Relaxed surfaces of LiTaO3 (Pnma)

Miller indices refer to the conventional cell with roughly a = 5.1 Å, b = 8.8 Å, c = 4.8 Å. A slab's termination, or an adsorbate's site, needn't be the most stable one. Unless it was free, the lattice is the bulk crystal's, which may come from another functional.

A (011) slab with H added as an adsorbate (1 H, 8 Li, 24 O and 8 Ta atoms, net moment 1 μB), relaxed in r2SCAN with the first 11 atoms held:
41
Lattice="5.076 0 0 0 9.7127 0 0 0 23.602" pbc="T T F"
O 3.271 0.024 6.293
O 4.614 5.164 6.368
Li 0.013 6.936 6.493
O 1.383 7.661 7.654
O 1.082 2.849 7.754
Ta 2.801 9.014 7.805
Ta 4.794 4.201 7.852
O 3.548 2.698 8.038
O 4.029 7.474 8.072
Li 5.022 1.386 8.192
Li 2.479 6.328 8.644
O 1.401 0.197 8.885
O 1.081 5.07 8.967
O 4.033 0.006 9.229
Ta 2.225 3.402 9.266
O 3.537 4.877 9.271
Ta 0.28 8.263 9.29
O 0.513 2.929 10.307
O 1.972 7.687 10.257
Li 2.542 0.358 10.522
Li 5.055 5.061 10.582
O 3.013 2.581 10.861
O 4.501 7.488 10.854
O 1.003 0.545 11.804
Ta 4.769 2.063 11.762
Ta 2.798 6.891 11.812
O 1.469 5.435 11.863
O 3.615 0.411 12.24
O 3.92 5.233 12.18
Li 2.453 3.944 12.43
Li 4.995 8.802 12.452
O 0.967 2.754 13.096
O 1.46 7.644 13.059
Ta 2.157 1.201 13.263
Ta 0.216 6.104 13.289
O 3.895 7.478 13.446
O 3.574 2.685 13.479
H 4.165 3.017 14.169
Li 2.515 8.192 14.571
O 1.92 0.237 14.729
O 0.492 5.311 14.821

A (011) slab with H added as an adsorbate (1 H, 8 Li, 24 O and 8 Ta atoms, net moment 1 μB), relaxed in r2SCAN with the first 11 atoms held:
41
Lattice="5.076 0 0 0 9.7127 0 0 0 23.602" pbc="T T F"
O 3.271 0.024 6.293
O 4.614 5.164 6.368
Li 0.013 6.936 6.493
O 1.383 7.661 7.654
O 1.082 2.849 7.754
Ta 2.801 9.014 7.805
Ta 4.794 4.201 7.852
O 3.548 2.698 8.038
O 4.029 7.474 8.072
Li 5.022 1.386 8.192
Li 2.479 6.328 8.644
O 1.398 0.204 8.873
O 1.074 5.076 8.97
O 4.039 0.002 9.216
Ta 2.222 3.402 9.271
O 3.534 4.869 9.287
Ta 0.293 8.263 9.273
O 1.99 7.69 10.239
O 0.501 2.987 10.364
Li 2.536 0.414 10.468
Li 0 5.03 10.623
O 3.01 2.49 10.79
O 4.537 7.486 10.853
O 0.995 0.591 11.813
Ta 4.736 2.067 11.79
Ta 2.843 6.937 11.803
O 1.515 5.477 11.915
O 3.574 0.353 12.148
O 3.963 5.273 12.263
Li 5.013 8.811 12.356
Li 2.519 4.06 12.75
O 1.486 7.768 13.019
O 1.024 2.746 13.084
Ta 2.237 1.266 13.206
Ta 0.287 6.198 13.307
O 3.581 2.578 13.398
O 3.933 7.544 13.46
Li 2.52 8.066 14.562
O 2.102 0.258 14.892
O 0.765 5.58 14.879
H 2.019 0.732 15.725

A (011) slab with H added as an adsorbate (1 H, 8 Li, 24 O and 8 Ta atoms, net moment 1 μB), relaxed in r2SCAN with the first 11 atoms held:
41
Lattice="5.076 0 0 0 9.7127 0 0 0 23.602" pbc="T T F"
O 3.271 0.024 6.293
O 4.614 5.164 6.368
Li 0.013 6.936 6.493
O 1.383 7.661 7.654
O 1.082 2.849 7.754
Ta 2.801 9.014 7.805
Ta 4.794 4.201 7.852
O 3.548 2.698 8.038
O 4.029 7.474 8.072
Li 5.022 1.386 8.192
Li 2.479 6.328 8.644
O 1.4 0.203 8.89
O 1.081 5.079 8.956
O 4.041 0.002 9.215
Ta 2.221 3.4 9.268
O 3.538 4.873 9.276
Ta 0.288 8.269 9.278
O 2 7.722 10.264
O 0.553 2.984 10.4
Li 2.516 0.397 10.525
Li 0.02 4.989 10.57
O 3.057 2.503 10.785
O 4.553 7.515 10.867
Ta 4.727 2.053 11.811
O 1.54 5.45 11.826
Ta 2.854 6.922 11.798
O 1.027 0.631 11.97
O 3.987 5.251 12.132
O 3.614 0.321 12.177
Li 2.605 3.965 12.482
Li 5.071 8.807 12.472
O 1.529 7.636 13.086
O 1.066 2.83 13.186
Ta 0.289 6.083 13.238
Ta 2.355 1.197 13.34
O 3.662 2.613 13.416
O 3.973 7.443 13.463
H 0.743 3.406 13.919
Li 2.637 8.167 14.605
O 0.629 5.099 14.659
O 2.264 0.24 14.831

A (011) slab with H added as an adsorbate (1 H, 8 Li, 24 O and 8 Ta atoms, net moment 1 μB), relaxed in r2SCAN with the first 11 atoms held:
41
Lattice="5.076 0 0 0 9.7127 0 0 0 23.602" pbc="T T F"
O 3.271 0.024 6.293
O 4.614 5.164 6.368
Li 0.013 6.936 6.493
O 1.383 7.661 7.654
O 1.082 2.849 7.754
Ta 2.801 9.014 7.805
Ta 4.794 4.201 7.852
O 3.548 2.698 8.038
O 4.029 7.474 8.072
Li 5.022 1.386 8.192
Li 2.479 6.328 8.644
O 1.399 0.216 8.873
O 1.08 5.065 8.969
O 4.036 0.016 9.211
Ta 2.232 3.394 9.271
O 3.533 4.868 9.269
Ta 0.286 8.279 9.279
O 1.979 7.748 10.25
O 0.531 2.969 10.386
Li 2.538 0.367 10.517
Li 5.07 5.009 10.578
O 3.053 2.545 10.814
O 4.534 7.531 10.862
Ta 4.788 2.065 11.847
Ta 2.826 6.934 11.785
O 1.018 0.59 11.885
O 1.457 5.434 11.881
O 3.633 0.396 12.176
O 3.964 5.231 12.169
Li 2.529 3.932 12.408
Li 5.037 8.793 12.483
O 1.026 2.787 13.114
O 1.435 7.584 13.141
Ta 2.289 1.279 13.281
Ta 0.233 6.055 13.265
O 3.642 2.646 13.381
O 3.951 7.41 13.507
Li 2.588 8.265 14.526
O 2.135 0.319 14.774
H 0.5 4.15 14.87
O 0.53 5.119 14.88

A (011) slab (8 Li, 24 O and 8 Ta atoms), relaxed in r2SCAN with the first 11 atoms held:
40
Lattice="5.076 0 0 0 9.7127 0 0 0 23.602" pbc="T T F"
O 3.271 0.024 6.293
O 4.614 5.164 6.368
Li 0.013 6.936 6.493
O 1.383 7.661 7.654
O 1.082 2.849 7.754
Ta 2.801 9.014 7.805
Ta 4.794 4.201 7.852
O 3.548 2.698 8.038
O 4.029 7.474 8.072
Li 5.022 1.386 8.192
Li 2.479 6.328 8.644
O 1.399 0.189 8.883
O 1.069 5.084 8.963
O 4.044 9.71 9.204
Ta 2.228 3.4 9.277
O 3.529 4.875 9.277
Ta 0.282 8.256 9.279
O 1.989 7.667 10.234
O 0.512 3.002 10.366
Li 2.539 0.469 10.486
Li 0.001 4.991 10.608
O 3.05 2.467 10.734
O 4.526 7.511 10.855
O 0.995 0.591 11.815
Ta 4.768 2.065 11.82
Ta 2.818 6.921 11.812
O 1.507 5.466 11.891
O 3.61 0.381 12.13
O 3.937 5.278 12.207
Li 5.017 8.85 12.445
Li 2.49 4.073 12.888
O 1.489 7.705 13.018
O 1.014 2.766 13.06
Ta 2.259 1.262 13.242
O 3.623 2.615 13.343
Ta 0.26 6.165 13.289
O 3.919 7.518 13.437
Li 2.548 8.237 14.603
O 2.079 0.296 14.723
O 0.719 5.453 14.809
